Relaxed crystal structures

NaCo2P2 (I4/mmm), relaxed in r2SCAN:
{"group": "I4/mmm", "cell": {"a": 3.612, "c": 11.762}, "sites": [["Na", "2a", 0, 0, 0], ["Co", "4d", 0, 0.5, 0.25], ["P", "4e", 0, 0, 0.3531]]}
